Relaxed point defects in NOF (P212121)

Each is one defect in a periodic cell, named by the atoms that it adds and removes. Nearby atoms may have rearranged, and its site needn't be the most stable one. Unless it was free, the lattice is the bulk crystal's, which may come from another functional.

One F vacancy (F31N32O32, charge +1), loosely relaxed in r2SCAN+rVV10:
95
Lattice="7.6738 8.3009 0 7.6738 -8.3009 0 7.6738 0 -10.0806" pbc="T T T"
N 12.325 -0.092 -9.335
N 12.107 -4.079 -9.185
N 16.079 -0.063 -9.203
N 16.027 4.108 -9.186
N 15.977 -4.165 -9.069
N 8.569 -0.21 -9.135
N 19.871 -0.055 -9.144
F 11.37 1.599 -9.139
N 12.211 4.161 -9.14
F 15.361 -2.663 -8.861
F 11.537 -2.521 -8.898
F 15.314 1.432 -8.938
F 19.302 1.463 -8.866
F 15.473 5.666 -8.931
F 19.221 -2.651 -8.843
O 20.857 -0.182 -8.606
O 12.987 -4.278 -8.51
O 9.49 -0.36 -8.509
O 13.091 -0.122 -8.528
O 16.961 -0.146 -8.508
O 16.92 3.925 -8.521
O 13.127 4.03 -8.492
O 16.908 -4.274 -8.435
O 13.685 -6.482 -6.588
O 9.996 -2.34 -6.553
O 13.767 -2.315 -6.594
O 17.612 -2.226 -6.586
O 9.942 1.837 -6.647
O 13.782 1.91 -6.621
O 17.595 1.87 -6.585
O 13.825 6.071 -6.635
F 7.705 -0.554 -6.358
F 15.294 -4.871 -6.316
F 11.502 -0.615 -6.337
F 15.272 -0.615 -6.314
F 19.201 -0.599 -6.312
F 11.448 3.518 -6.315
F 15.339 3.554 -6.276
F 11.496 -4.796 -6.246
N 7.061 -2.054 -5.993
N 10.831 2.03 -5.973
N 14.68 2.066 -5.953
N 10.821 -6.282 -5.919
N 10.902 -2.114 -5.919
N 14.67 -2.111 -5.945
N 6.895 1.995 -5.904
N 10.856 6.231 -5.946
N 8.91 4.182 -4.173
N 12.764 4.197 -4.165
N 8.961 -4.141 -4.122
N 12.725 -4.13 -4.085
N 5.09 0.035 -4.147
N 8.953 0.032 -4.148
N 12.741 0.045 -4.144
N 16.509 0.083 -4.15
F 9.58 -1.467 -3.809
F 13.379 -1.456 -3.816
F 5.748 -1.446 -3.833
F 9.561 2.702 -3.832
F 13.418 2.71 -3.819
F 9.54 6.919 -3.808
F 9.579 -5.645 -3.736
F 5.696 2.675 -3.741
O 8.045 -3.946 -3.494
O 4.192 0.191 -3.477
O 8.034 0.198 -3.511
O 11.842 0.214 -3.482
O 15.622 0.234 -3.465
O 8.005 4.346 -3.515
O 11.855 4.359 -3.515
O 11.825 -3.966 -3.423
O 7.342 -5.931 -1.582
O 3.436 -1.895 -1.643
O 7.35 -1.902 -1.609
O 11.107 -1.904 -1.554
O 7.336 2.216 -1.611
O 11.196 2.253 -1.597
O 7.302 6.387 -1.633
O 3.386 2.111 -1.525
F 9.629 4.704 -1.26
F 5.752 -3.492 -1.216
F 9.611 0.625 -1.22
F 13.53 0.679 -1.249
F 5.791 4.697 -1.222
F 9.702 -3.705 -1.148
F 5.66 0.616 -1.07
N 14.076 -2.064 -0.97
N 6.431 -2.006 -0.959
N 10.219 6.217 -0.971
N 6.446 -6.137 -0.921
N 10.234 -2.119 -0.876
N 10.301 2.121 -0.923
N 6.51 2.168 -0.856
F 1.371 0.454 -0.582
N 2.75 2.273 -0.626

One F vacancy (F31N32O32, charge -1), loosely relaxed in r2SCAN+rVV10:
95
Lattice="7.6738 8.3009 0 7.6738 -8.3009 0 7.6738 0 -10.0806" pbc="T T T"
N 8.519 -0.283 -9.561
N 12.039 -0.071 -9.189
N 16.038 -0.048 -9.175
N 12.223 4.096 -9.206
N 16.009 4.123 -9.189
N 12.285 -4.302 -9.097
N 16.049 -4.246 -9.146
N 20.065 -0.11 -9.124
F 11.428 1.484 -8.888
F 11.644 -2.832 -8.752
F 15.48 -2.744 -8.82
F 19.266 -2.712 -8.849
F 15.387 1.442 -8.831
F 19.346 1.369 -8.828
F 15.382 5.642 -8.844
O 9.214 -0.17 -8.661
O 12.972 -0.217 -8.564
O 21.092 -0.117 -8.64
O 13.22 -4.452 -8.475
O 16.991 -4.425 -8.537
O 16.958 -0.205 -8.538
O 13.118 3.906 -8.539
O 16.901 3.936 -8.522
O 9.903 -2.294 -6.647
O 13.764 -2.299 -6.615
O 17.611 -2.279 -6.636
O 9.875 1.798 -6.587
O 17.589 1.847 -6.629
O 13.723 1.857 -6.611
O 13.783 6.069 -6.638
O 13.731 -6.504 -6.52
F 11.477 -4.808 -6.263
F 15.294 -4.839 -6.281
F 11.472 -0.666 -6.266
F 7.675 -0.588 -6.272
F 15.294 -0.622 -6.287
F 19.172 -0.63 -6.311
F 11.399 3.489 -6.287
F 15.275 3.521 -6.278
N 10.81 -6.303 -5.953
N 10.796 -2.152 -5.967
N 7.023 -2.098 -5.987
N 14.666 -2.124 -5.956
N 10.807 1.973 -5.967
N 14.627 2.021 -5.951
N 10.85 6.177 -5.988
N 6.951 1.998 -5.852
N 8.868 -4.066 -4.13
N 12.706 -4.047 -4.123
N 5.062 0.061 -4.121
N 8.916 0.072 -4.089
N 12.729 0.103 -4.139
N 16.563 0.092 -4.136
N 8.908 4.212 -4.109
N 12.687 4.252 -4.133
F 9.535 6.888 -3.865
F 9.532 -5.561 -3.821
F 5.729 -1.432 -3.826
F 9.553 -1.44 -3.811
F 13.363 -1.406 -3.835
F 5.657 2.747 -3.789
F 9.541 2.717 -3.782
F 13.343 2.769 -3.827
O 7.965 -3.915 -3.467
O 11.794 -3.876 -3.478
O 4.145 0.191 -3.473
O 15.673 0.244 -3.455
O 11.819 0.263 -3.488
O 7.994 4.373 -3.463
O 8.002 0.21 -3.439
O 11.801 4.418 -3.447
O 3.531 2.312 -1.633
O 7.355 6.434 -1.58
O 7.381 -5.973 -1.506
O 7.282 -1.863 -1.526
O 3.325 -1.765 -1.476
O 11.187 -1.797 -1.539
O 7.347 2.293 -1.545
O 11.247 2.331 -1.523
F 13.476 0.618 -1.366
F 5.77 0.644 -1.277
F 5.79 4.757 -1.268
F 5.776 -3.555 -1.194
F 9.656 -3.501 -1.245
F 9.669 0.672 -1.231
F 9.552 4.723 -1.167
F 1.815 0.732 -1.149
N 14.075 -1.997 -0.986
N 10.341 -6.013 -0.909
N 6.367 -2.04 -0.882
N 10.281 -1.985 -0.89
N 6.42 2.133 -0.917
N 10.364 2.147 -0.841
N 6.666 -6.401 -0.722
N 2.546 -2.061 -0.7

One O vacancy (F32N32O31, charge +2), loosely relaxed in r2SCAN+rVV10:
95
Lattice="7.6738 8.3009 0 7.6738 -8.3009 0 7.6738 0 -10.0806" pbc="T T T"
N 16.082 -4.155 -9.269
N 12.194 -0.021 -9.285
N 12.165 4.098 -9.265
N 12.083 -4.023 -9.25
N 8.422 -0.038 -9.226
N 15.988 0.017 -9.161
N 15.953 4.186 -9.142
N 19.896 0.024 -9.003
F 15.416 -2.705 -8.852
F 11.509 1.455 -8.929
F 15.353 1.508 -8.855
F 19.263 -2.69 -8.835
F 11.364 -2.598 -8.846
F 15.302 5.674 -8.779
F 15.419 -6.911 -8.699
O 16.982 -4.343 -8.61
O 13.012 -4.153 -8.619
O 9.327 -0.267 -8.59
O 13.072 -0.189 -8.596
F 19.376 1.541 -8.606
O 13.077 3.862 -8.644
O 16.907 -0.128 -8.518
O 16.851 4.008 -8.48
O 20.813 -0.222 -8.389
O 13.838 -5.898 -6.752
O 13.867 -2.133 -6.676
O 17.721 -2.116 -6.714
O 10.01 1.992 -6.733
O 13.793 1.904 -6.619
O 17.606 1.986 -6.619
O 13.555 5.844 -6.611
O 9.844 -2.207 -6.52
F 11.405 -0.567 -6.274
F 11.499 3.701 -6.324
F 15.457 -0.509 -6.222
N 10.935 2.15 -6.11
F 15.319 3.584 -6.119
F 11.571 -4.6 -6.002
N 10.82 -2.054 -5.965
N 6.758 -2.402 -5.916
N 14.71 -2.001 -5.939
F 19.366 -0.365 -5.949
N 14.664 2.024 -5.918
N 6.844 2.137 -5.908
N 10.789 6.192 -5.888
N 10.723 -6.267 -5.836
F 8.358 3.944 -5.704
F 8.246 -0.123 -5.385
N 12.579 -4.042 -4.367
F 6.19 -1.88 -4.338
N 5.083 0.021 -4.336
F 5.951 2.374 -4.33
N 16.604 0.003 -4.154
N 12.813 -0.033 -4.091
N 12.713 4.032 -4.073
N 8.691 4.209 -4.058
F 9.648 6.686 -4.06
N 8.83 -4.131 -4.024
N 8.336 0.067 -3.987
F 9.6 -5.675 -3.928
F 13.3 -1.627 -3.857
F 9.16 1.184 -3.925
F 13.376 2.544 -3.77
F 9.223 -0.959 -3.651
O 11.879 -4.072 -3.507
O 4.391 -0.033 -3.469
O 11.89 0.162 -3.476
O 11.774 4.159 -3.455
O 7.736 4.488 -3.533
O 15.749 0.047 -3.432
O 7.947 -4.126 -3.332
O 3.537 2.256 -1.661
O 7.367 2.271 -1.678
O 3.414 -1.982 -1.636
O 7.34 -1.82 -1.618
O 7.319 -6.109 -1.47
O 11.205 -1.711 -1.477
O 7.269 6.421 -1.505
F 9.722 -3.447 -1.397
O 11.194 2.231 -1.431
F 5.802 -3.489 -1.329
F 2.022 0.579 -1.347
F 5.809 0.634 -1.336
F 5.723 4.73 -1.335
F 9.544 4.66 -1.305
F 13.413 0.571 -1.152
F 9.562 0.66 -1.174
N 10.306 -6.224 -1.007
N 6.448 -2.015 -0.95
N 6.482 2.109 -0.993
N 10.16 6.168 -1.008
N 14.023 -2.092 -0.886
N 6.417 -6.261 -0.806
N 10.31 -1.996 -0.847
N 10.303 2.071 -0.751

One O vacancy (F32N32O31, charge +1, atomic moments summing to 0.7 μB), loosely relaxed in r2SCAN+rVV10:
95
Lattice="7.6738 8.3009 0 7.6738 -8.3009 0 7.6738 0 -10.0806" pbc="T T T"
N 12.173 4.056 -9.307
N 12.234 -4.21 -9.165
N 16.018 -4.157 -9.223
N 12.234 -0.083 -9.235
N 8.357 0.004 -9.185
N 15.992 0.001 -9.163
N 15.92 4.205 -9.199
N 19.882 -0.099 -9.135
F 19.219 -2.754 -8.886
F 15.345 -2.679 -8.921
F 11.537 1.399 -8.927
F 15.374 1.516 -8.878
F 15.263 5.697 -8.878
F 11.571 -2.734 -8.822
F 19.296 1.404 -8.785
F 15.34 -6.887 -8.686
O 13.075 3.842 -8.666
O 16.848 4.071 -8.57
O 13.124 -4.382 -8.491
O 16.903 -4.303 -8.533
O 20.765 -0.313 -8.461
O 9.256 -0.217 -8.532
O 13.116 -0.222 -8.544
O 16.883 -0.165 -8.488
O 10.081 1.98 -6.792
O 17.5 2.074 -6.8
O 17.673 -2.191 -6.657
O 9.886 -2.272 -6.593
O 13.834 -2.282 -6.649
O 13.803 1.902 -6.633
O 13.467 5.737 -6.578
O 13.589 -6.61 -6.372
F 11.434 -0.632 -6.263
F 15.323 -0.576 -6.28
F 11.567 3.641 -6.291
F 11.528 -4.751 -6.23
N 6.776 -2.172 -6.178
F 15.298 3.595 -6.211
N 10.684 -6.217 -6.071
F 19.237 -0.526 -6.147
N 10.961 2.12 -6.098
N 10.864 -2.147 -6.037
N 14.728 -2.098 -5.984
N 14.68 2.068 -5.944
N 10.807 6.239 -5.888
F 8.224 3.649 -5.685
F 8.6 0.028 -5.43
N 6.215 1.276 -5.365
F 6.594 -1.728 -4.611
N 12.639 -4.062 -4.192
N 16.614 0.087 -4.166
N 4.464 0.535 -4.167
N 8.691 4.067 -4.182
N 8.857 -4.068 -4.07
N 12.873 0.025 -4.148
N 8.585 0.113 -4.023
N 12.744 4.197 -4.047
F 9.598 -5.549 -3.916
F 13.419 -1.513 -3.871
F 9.589 6.869 -3.87
F 9.407 1.206 -3.816
F 5.646 2.677 -3.762
F 13.331 2.687 -3.772
F 9.421 -0.958 -3.665
O 7.822 4.532 -3.624
O 11.782 -3.86 -3.5
O 12.003 0.23 -3.458
O 15.73 0.244 -3.483
O 11.773 4.331 -3.481
O 7.964 -4.028 -3.381
O 4.708 -0.227 -3.373
O 7.314 -1.759 -1.693
O 3.511 2.266 -1.658
O 7.426 2.266 -1.685
O 7.331 6.477 -1.578
O 7.346 -6.033 -1.486
O 3.417 -1.923 -1.54
O 11.179 -1.786 -1.525
O 11.168 2.275 -1.503
F 5.818 -3.446 -1.299
F 9.623 -3.445 -1.296
F 1.986 0.612 -1.275
F 9.57 4.693 -1.29
F 5.782 4.796 -1.344
F 13.442 0.646 -1.172
F 5.817 0.717 -1.213
F 9.631 0.63 -1.116
N 10.301 -6.197 -0.971
N 14.066 -2 -0.976
N 6.445 -1.947 -0.993
N 6.539 2.188 -0.988
N 10.185 6.174 -0.896
N 6.429 -6.176 -0.842
N 10.297 -1.997 -0.849
N 10.312 2.1 -0.783

One interstitial F atom (F33N32O32, charge +1), loosely relaxed in r2SCAN+rVV10:
97
Lattice="7.6738 8.3009 0 7.6738 -8.3009 0 7.6738 0 -10.0806" pbc="T T T"
F 14.66 -7.016 -9.564
N 8.758 -0.482 -9.6
N 12.315 -0.104 -9.281
N 12.197 -4.163 -9.175
N 16.053 -0.056 -9.161
N 19.76 -0.026 -9.182
N 16.026 -4.05 -9.127
F 11.452 1.515 -9.062
N 16.05 4.043 -9.142
N 12.197 4.121 -9.081
F 11.603 -2.609 -8.887
F 15.285 -2.58 -8.87
F 15.333 1.444 -8.878
F 15.475 5.597 -8.883
F 19.183 -2.683 -8.825
F 19.154 1.484 -8.844
O 9.301 -0.249 -8.654
O 13.062 -4.369 -8.484
O 20.61 -0.253 -8.475
O 13.118 -0.159 -8.508
O 16.932 -0.173 -8.465
O 16.977 3.901 -8.516
O 16.9 -4.146 -8.418
O 13.111 4.016 -8.428
F 15.409 -6.489 -8.348
O 9.97 -2.257 -6.65
O 9.95 1.89 -6.651
O 13.781 -2.321 -6.574
O 13.799 1.849 -6.605
O 17.563 1.86 -6.555
O 13.794 6.085 -6.61
O 17.634 -2.233 -6.528
O 13.568 -6.477 -6.416
F 7.688 -0.558 -6.371
F 11.498 -0.571 -6.372
F 15.304 3.551 -6.299
F 15.276 -4.932 -6.211
F 11.417 -4.758 -6.224
F 15.302 -0.647 -6.238
F 19.161 -0.584 -6.183
F 11.53 3.516 -6.207
N 10.875 -2.068 -6.001
N 7.058 -2.042 -6.005
N 14.708 2.033 -5.961
N 10.77 -6.249 -5.875
N 14.691 -2.155 -5.926
N 10.816 2.012 -5.94
N 10.872 6.21 -5.876
N 6.808 1.956 -5.769
N 8.95 -4.059 -4.208
N 8.941 0.064 -4.165
N 8.872 4.155 -4.176
N 12.723 4.173 -4.19
N 12.679 -4.099 -4.07
N 12.763 0.013 -4.136
N 16.586 0.008 -4.08
N 5.066 0.008 -4.032
F 5.711 -1.501 -3.779
F 13.398 -1.48 -3.794
F 9.61 -1.419 -3.84
F 13.479 2.627 -3.828
F 9.607 2.699 -3.819
F 9.445 -5.574 -3.739
F 5.61 2.707 -3.663
F 9.532 6.812 -3.743
O 8.031 -3.773 -3.618
O 11.753 -3.897 -3.457
O 8.037 0.202 -3.501
O 11.86 0.179 -3.476
O 7.985 4.296 -3.492
O 11.849 4.32 -3.505
O 4.168 0.147 -3.36
O 15.691 0.185 -3.411
O 7.575 -5.766 -1.723
N 14.141 2.469 -1.678
O 3.557 -2.038 -1.644
O 7.393 -1.816 -1.575
O 7.356 2.24 -1.571
O 11.199 2.175 -1.568
O 7.263 6.317 -1.62
O 11.141 -1.895 -1.542
O 3.541 2.288 -1.478
F 9.644 4.658 -1.272
F 9.652 -3.635 -1.198
F 5.878 -3.53 -1.23
F 9.601 0.572 -1.212
F 5.709 4.68 -1.181
F 5.716 0.621 -1.097
F 13.715 0.699 -1.111
N 10.328 6.118 -0.976
N 10.248 -2.084 -0.884
N 14.057 -2.109 -0.925
N 6.471 -1.971 -0.948
F 1.847 0.442 -0.916
N 10.278 2.072 -0.924
N 6.507 2.151 -0.842
N 2.801 2.227 -0.65

One interstitial F atom (F33N32O32, charge -1), loosely relaxed in r2SCAN+rVV10:
97
Lattice="7.6738 8.3009 0 7.6738 -8.3009 0 7.6738 0 -10.0806" pbc="T T T"
F 14.845 -6.364 -9.283
N 12.195 -4.148 -9.297
N 16.071 -4.138 -9.332
N 19.831 0.02 -9.263
N 12.24 -0.014 -9.232
N 16.058 -0.035 -9.203
N 16.153 4.009 -9.175
N 12.268 4.116 -9.232
F 11.469 -2.638 -8.959
F 18.966 1.671 -9.023
F 15.342 -2.672 -8.893
F 19.261 -2.709 -8.852
F 11.655 1.496 -8.861
F 15.329 1.458 -8.884
O 9.35 -0.258 -8.766
F 15.439 5.481 -8.839
O 16.907 -4.361 -8.609
O 13.046 -4.3 -8.577
N 8.216 -0.258 -8.647
O 13.13 -0.237 -8.573
O 13.154 3.936 -8.556
O 16.947 -0.155 -8.519
O 20.66 -0.005 -8.502
O 17.049 3.878 -8.502
F 7.886 0.155 -7.114
O 13.719 6.138 -6.785
O 13.635 -6.206 -6.669
O 17.604 -2.302 -6.655
O 10.158 -2.158 -6.68
O 10.003 1.912 -6.701
O 17.652 1.892 -6.655
O 13.805 -2.324 -6.625
O 13.722 1.838 -6.63
F 15.408 -4.788 -6.288
F 15.324 -0.644 -6.283
F 15.392 3.365 -6.304
F 11.517 3.589 -6.258
F 11.434 -4.674 -6.225
F 19.073 -0.6 -6.243
F 11.664 -0.475 -6.218
N 10.857 -6.228 -5.973
N 14.711 -2.155 -5.971
N 11.016 -2.005 -5.966
N 14.623 1.947 -5.956
N 6.87 2.099 -6.001
N 10.838 2.079 -5.964
N 10.817 6.177 -5.976
N 14.168 5.615 -5.883
F 7.938 -2.076 -5.509
N 8.943 -0.048 -4.316
N 16.604 0.039 -4.162
N 8.943 -4.134 -4.1
N 12.711 -4.015 -4.104
N 5.034 0.1 -4.118
N 12.912 0.072 -4.055
N 8.873 4.201 -4.145
N 12.565 4.208 -4.031
F 9.473 2.674 -3.862
F 13.342 2.755 -3.851
F 9.618 -5.648 -3.824
F 13.535 -1.476 -3.827
F 5.559 -1.415 -3.773
F 5.7 2.787 -3.81
F 9.559 6.837 -3.838
F 9.84 -1.3 -3.742
O 8.048 0.12 -3.644
O 15.728 0.222 -3.472
O 4.119 0.327 -3.492
O 7.99 4.381 -3.464
O 8.042 -4.018 -3.434
O 11.83 -3.863 -3.416
O 12.026 0.21 -3.373
O 11.695 4.255 -3.312
O 3.518 -1.854 -1.6
O 7.422 -1.8 -1.632
O 11.148 2.153 -1.601
O 7.387 2.284 -1.628
O 7.224 -6.149 -1.526
O 11.258 -1.772 -1.543
O 3.505 2.353 -1.54
O 7.374 6.566 -1.437
F 5.867 -3.45 -1.268
F 9.666 -3.438 -1.257
F 2.052 0.616 -1.343
F 5.797 0.663 -1.282
F 9.649 4.77 -1.26
F 9.477 0.563 -1.178
F 5.802 4.872 -1.212
N 2.602 -2.009 -0.958
N 6.526 -1.948 -0.961
N 6.493 2.148 -0.953
N 10.255 -6.199 -0.933
N 10.373 -1.939 -0.869
F 13.083 0.327 -0.937
N 10.274 2.088 -0.894
N 6.504 6.353 -0.751
N 6.407 -6.094 -0.745

One interstitial O atom (F32N32O33, charge -2), loosely relaxed in r2SCAN+rVV10:
97
Lattice="7.6738 8.3009 0 7.6738 -8.3009 0 7.6738 0 -10.0806" pbc="T T T"
N 8.33 0.004 -9.515
N 19.971 0.048 -9.376
N 12.681 3.477 -9.378
N 15.782 4.332 -9.406
F 18.673 -2.142 -9.347
N 12.244 -4.256 -9.215
N 15.977 -4.171 -9.235
F 14.91 -6.401 -9.119
N 12.404 -0.387 -9.124
N 16.144 -0.053 -9.028
O 11.488 3.558 -9.041
F 15.236 -2.602 -8.88
F 19.163 1.563 -8.868
F 15.411 5.921 -8.92
F 11.388 -2.858 -8.813
O 20.818 -0.149 -8.663
O 9.092 -0.002 -8.681
F 11.627 0.948 -8.728
O 16.522 3.896 -8.665
F 15.48 1.39 -8.58
O 13.562 3.923 -8.615
O 13.123 -4.348 -8.515
O 13.345 -0.471 -8.49
O 16.747 -4.352 -8.437
O 17.06 -0.238 -8.392
O 13.75 -6.447 -6.72
O 17.672 -2.36 -6.668
O 9.817 -2.215 -6.727
O 9.985 1.872 -6.69
O 17.602 1.984 -6.694
O 13.667 5.951 -6.719
O 13.726 1.906 -6.591
O 13.793 -2.37 -6.546
F 11.526 -4.723 -6.276
F 19.114 -0.62 -6.274
F 15.313 -4.844 -6.181
F 7.52 -0.678 -6.246
F 11.491 -0.736 -6.207
F 15.332 -0.705 -6.201
N 10.856 -6.237 -6.058
F 11.458 3.484 -6.052
F 15.32 3.494 -6.096
N 6.879 -2.217 -6.032
N 10.681 -2.175 -6
N 6.947 1.944 -6.008
N 10.856 1.964 -5.972
N 10.887 6.145 -6
N 14.688 -2.198 -5.878
N 14.638 1.983 -5.932
N 8.796 0.064 -4.157
N 8.993 -4.162 -4.071
N 12.729 -4.055 -4.127
N 16.622 0.031 -4.121
N 5.021 0.094 -4.122
N 12.683 0.107 -4.105
N 8.927 4.131 -4.095
N 12.77 4.221 -4.047
F 9.631 -5.684 -3.873
F 9.461 -1.428 -3.879
F 5.644 2.719 -3.885
F 9.577 6.804 -3.869
F 5.619 -1.425 -3.843
F 13.393 -1.377 -3.85
F 9.591 2.626 -3.816
F 13.383 2.707 -3.769
O 11.797 -3.912 -3.505
O 4.112 0.262 -3.473
O 8.119 -4.03 -3.368
O 7.942 0.23 -3.435
O 11.803 0.218 -3.406
O 15.743 0.188 -3.431
O 8.039 4.268 -3.412
O 11.869 4.383 -3.384
O 7.41 -6.029 -1.55
O 7.509 -1.896 -1.567
F 5.862 4.842 -1.572
O 7.385 6.522 -1.616
O 3.545 -1.751 -1.499
O 11.204 -1.791 -1.516
O 11.157 2.296 -1.525
O 7.077 2.337 -1.37
O 3.668 2.402 -1.384
F 9.726 4.793 -1.363
F 5.688 0.428 -1.35
F 9.693 -4.082 -1.182
F 5.818 -3.439 -1.234
F 13.295 0.632 -1.192
F 9.538 0.675 -1.175
N 14.099 -2.011 -1.063
F 1.51 0.303 -0.95
N 6.515 -6.036 -0.867
N 2.655 -2.022 -0.858
N 6.595 -1.971 -0.909
N 10.35 -1.907 -0.779
N 10.286 2.154 -0.822
N 10.499 -5.701 -0.653
N 6.419 1.829 -0.595

One interstitial O atom (F32N32O33, charge -1, atomic moments summing to 0.8 μB), loosely relaxed in r2SCAN+rVV10:
97
Lattice="7.6738 8.3009 0 7.6738 -8.3009 0 7.6738 0 -10.0806" pbc="T T T"
N 8.317 -0.038 -9.465
F 18.413 -2.02 -9.362
N 19.906 0.077 -9.316
N 16.062 4.2 -9.254
N 12.23 -4.248 -9.209
N 15.851 -4.123 -9.202
N 12.354 -0.259 -9.166
F 14.942 -6.499 -9.139
N 16.012 0.037 -9.146
N 12.637 3.614 -9.028
O 11.457 3.852 -8.983
F 15.196 -2.579 -8.871
F 15.261 1.522 -8.898
F 19.098 1.595 -8.887
F 15.594 5.753 -8.883
F 11.483 -2.782 -8.848
F 11.719 1.168 -8.762
O 9.154 0.003 -8.708
O 20.748 -0.093 -8.588
O 13.099 -4.386 -8.504
O 13.272 -0.452 -8.529
O 16.888 3.893 -8.545
O 16.632 -4.344 -8.419
O 16.851 -0.068 -8.4
O 13.558 3.944 -8.324
O 13.759 -6.447 -6.676
O 17.629 -2.298 -6.698
O 9.938 -2.193 -6.698
O 9.958 1.842 -6.657
O 13.775 6.055 -6.668
O 17.644 1.897 -6.629
O 13.773 -2.356 -6.544
O 13.812 1.788 -6.544
F 7.663 -0.623 -6.254
F 19.158 -0.639 -6.286
F 15.311 -4.824 -6.172
F 11.509 -4.745 -6.238
F 15.312 -0.685 -6.207
F 11.555 -0.639 -6.227
F 11.497 3.468 -6.188
F 15.359 3.463 -6.188
N 10.877 -6.266 -5.972
N 7.009 -2.127 -6.006
N 10.82 -2.115 -5.997
N 6.956 1.962 -5.965
N 10.854 6.148 -6.029
N 14.673 -2.185 -5.884
N 10.831 1.974 -5.949
N 14.7 1.962 -5.871
N 8.95 -4.169 -4.144
N 12.732 -4.097 -4.105
N 8.94 0.031 -4.128
N 16.602 0.012 -4.085
N 5.075 0.055 -4.137
N 12.759 0.058 -4.066
N 8.915 4.194 -4.119
N 12.725 4.235 -4.123
F 9.582 -5.685 -3.879
F 9.551 -1.484 -3.857
F 9.625 6.804 -3.872
F 13.374 -1.47 -3.806
F 5.734 -1.436 -3.832
F 5.678 2.684 -3.825
F 9.568 2.691 -3.825
F 13.348 2.73 -3.828
O 8.052 -4.021 -3.476
O 4.175 0.205 -3.472
O 8.049 0.195 -3.453
O 11.832 4.404 -3.451
O 11.834 -3.936 -3.44
O 15.706 0.103 -3.405
O 11.846 0.201 -3.419
O 8.021 4.343 -3.445
O 7.289 -6.073 -1.598
O 7.484 -1.952 -1.602
O 7.355 2.307 -1.6
O 11.19 2.287 -1.573
O 7.25 6.384 -1.568
O 3.497 -1.778 -1.525
O 11.241 -1.786 -1.483
O 3.419 2.196 -1.501
F 9.662 -4.294 -1.279
F 5.813 -3.484 -1.265
F 5.915 0.536 -1.341
F 9.65 4.795 -1.287
F 13.277 0.525 -1.172
F 9.608 0.632 -1.17
F 5.701 4.716 -1.212
N 6.527 -2.006 -1.004
F 1.369 0.245 -0.994
N 6.45 2.064 -0.97
N 6.43 -6.132 -0.871
N 10.303 -1.876 -0.856
N 10.313 2.157 -0.876
N 6.392 6.209 -0.857
N 10.252 -5.801 -0.805
N 2.627 -2.01 -0.844

F in place of one N atom (F33N31O32, charge +2), loosely relaxed in r2SCAN+rVV10:
96
Lattice="7.6738 8.3009 0 7.6738 -8.3009 0 7.6738 0 -10.0806" pbc="T T T"
F 14.467 -6.249 -9.728
N 16.183 -4.15 -9.473
F 14.865 -2.308 -9.417
N 12.515 -0.386 -9.308
N 16.084 -0.054 -9.254
N 19.985 -0.06 -9.148
F 8.406 0.08 -9.101
F 15.207 1.64 -9.135
N 12.278 4.171 -9.137
N 16.027 4.187 -9.136
F 19.148 -2.571 -9.018
N 12.104 -4.19 -8.862
F 19.208 1.385 -8.918
F 11.611 -2.61 -8.848
F 15.335 5.665 -8.839
F 10.373 1.05 -8.734
O 16.822 -4.098 -8.563
O 20.88 -0.121 -8.462
O 16.918 4.054 -8.454
O 13.114 -4.272 -8.364
O 13.203 -0.235 -8.444
O 9.623 -0.142 -8.435
O 16.836 -0.095 -8.437
O 13.099 4.141 -8.377
O 13.778 1.865 -6.67
O 17.633 -2.295 -6.588
O 9.909 -2.248 -6.564
O 17.626 1.899 -6.581
O 13.83 6.148 -6.569
O 13.743 -6.441 -6.53
O 13.71 -2.293 -6.486
F 11.34 3.433 -6.528
F 15.321 -0.673 -6.371
F 19.136 -0.599 -6.351
F 15.278 -4.745 -6.333
F 11.458 -0.555 -6.342
O 9.735 1.809 -6.323
F 15.291 3.526 -6.315
F 11.488 -4.74 -6.216
F 7.721 -0.547 -6.152
N 14.679 2.038 -6.005
N 10.875 6.22 -5.958
N 10.84 -6.241 -5.901
N 10.82 -2.052 -5.93
N 14.639 -2.099 -5.872
N 7.073 -2.041 -5.916
N 6.962 2.087 -5.876
N 10.71 2.063 -5.816
N 12.698 4.156 -4.318
N 8.953 -4.093 -4.193
N 12.74 0.038 -4.202
N 16.637 0.014 -4.17
N 12.773 -4.142 -4.088
N 5.161 -0.055 -4.122
N 8.841 4.205 -4.07
N 8.969 0.035 -4.044
F 13.432 2.734 -3.919
F 9.611 -5.548 -3.786
F 9.578 6.828 -3.796
F 5.776 -1.551 -3.71
F 9.632 -1.446 -3.674
F 13.361 -1.395 -3.67
F 5.74 2.667 -3.732
O 11.853 0.308 -3.552
F 9.453 2.717 -3.643
O 11.824 4.321 -3.619
O 8.054 -3.896 -3.534
O 4.238 0.144 -3.505
O 15.712 0.198 -3.547
O 11.883 -3.952 -3.418
O 8.05 0.204 -3.409
O 7.925 4.413 -3.445
O 7.657 -6.031 -1.716
O 3.596 -2.009 -1.554
O 11.256 -1.945 -1.575
O 7.588 -1.848 -1.632
O 10.955 2.264 -1.582
F 2.272 0.57 -1.498
O 3.768 2.247 -1.522
O 7.254 2.169 -1.518
O 7.386 6.396 -1.521
F 13.45 1.088 -1.379
F 5.76 -4.97 -1.162
F 9.64 4.707 -1.197
N 10.388 -6.254 -1.132
N 6.677 -6.092 -1.106
N 6.676 -2.094 -1.034
F 9.571 0.428 -1.034
F 5.845 4.706 -1.044
N 10.262 6.251 -1.047
F 9.491 -3.587 -0.879
N 10.493 -1.907 -0.77
N 10.175 2.075 -0.805
N 6.512 6.268 -0.825
F 5.722 0.098 -0.741
N 6.542 2.123 -0.668
